Relaxed point defects in Mg2InPN4 (Pmn21)

Each is one defect in a periodic cell, named by the atoms that it adds and removes. Nearby atoms may have rearranged, and its site needn't be the most stable one. Unless it was free, the lattice is the bulk crystal's, which may come from another functional.

One N vacancy (In8Mg16N31P8, net moment 1 μB), relaxed in r2SCAN:
63
Lattice="6.433 5.6621 -5.2303 6.433 -5.6621 -5.2303 -6.433 -5.6621 -5.2303" pbc="T T T"
In 6.417 -3.685 -13.058
Mg 4.806 -6.633 -13.041
N 3.216 -7.897 -12.633
N 4.544 -4.646 -12.514
Mg 1.642 -4.721 -10.461
In 3.221 -1.974 -10.473
P 6.429 -1.824 -10.497
In 3.135 -7.484 -10.411
Mg 4.837 -4.722 -10.444
In 9.658 -1.999 -10.426
N -0.027 -9.092 -10.006
N 0.02 -3.457 -10.026
N 6.426 -3.421 -10.024
N 5.165 -6.675 -9.887
N 1.341 -1.019 -9.914
N 5.098 -1.001 -9.919
N 7.768 -1.025 -9.913
N 11.544 -1.045 -9.887
N 3.229 -3.874 -9.533
P 3.218 -3.826 -7.892
P 3.21 1.848 -7.884
P 9.642 1.82 -7.875
In 6.431 1.992 -7.857
Mg -1.649 -6.617 -7.828
Mg 1.661 -6.646 -7.791
Mg 4.807 -6.628 -7.849
In -0.019 -3.666 -7.848
In 6.429 -3.668 -7.845
Mg 1.627 -0.957 -7.846
Mg 4.797 -0.952 -7.847
Mg 8.068 -0.967 -7.841
N -3.226 -7.906 -7.408
N 3.221 -7.896 -7.361
N 3.213 -2.238 -7.406
N 1.869 -4.655 -7.336
N -1.89 -4.64 -7.285
N 4.544 -4.641 -7.294
N 1.875 1.028 -7.301
N 4.545 1.027 -7.311
N 8.3 1.014 -7.288
N -0.003 -7.415 -6.924
N 0.016 -1.761 -6.909
N 6.43 -1.736 -6.882
P 0.02 -1.83 -5.257
P 6.444 3.817 -5.263
Mg -4.834 -4.675 -5.22
Mg -1.612 -4.652 -5.219
Mg 1.582 -4.715 -5.24
Mg 4.831 -4.734 -5.223
In 3.181 -2.021 -5.237
P 6.354 -1.829 -5.233
Mg 1.59 0.954 -5.225
Mg 4.824 0.964 -5.239
N 0.02 -3.434 -4.796
N 1.363 -1.029 -4.68
N 5.023 -1.019 -4.671
N 3.208 -3.934 -4.292
N -3.231 -3.826 -4.299
N 3.211 1.748 -4.287
Mg 1.62 -0.957 -2.612
P 3.21 1.838 -2.637
N 1.868 1.027 -2.059
N -0.001 -1.765 -1.677
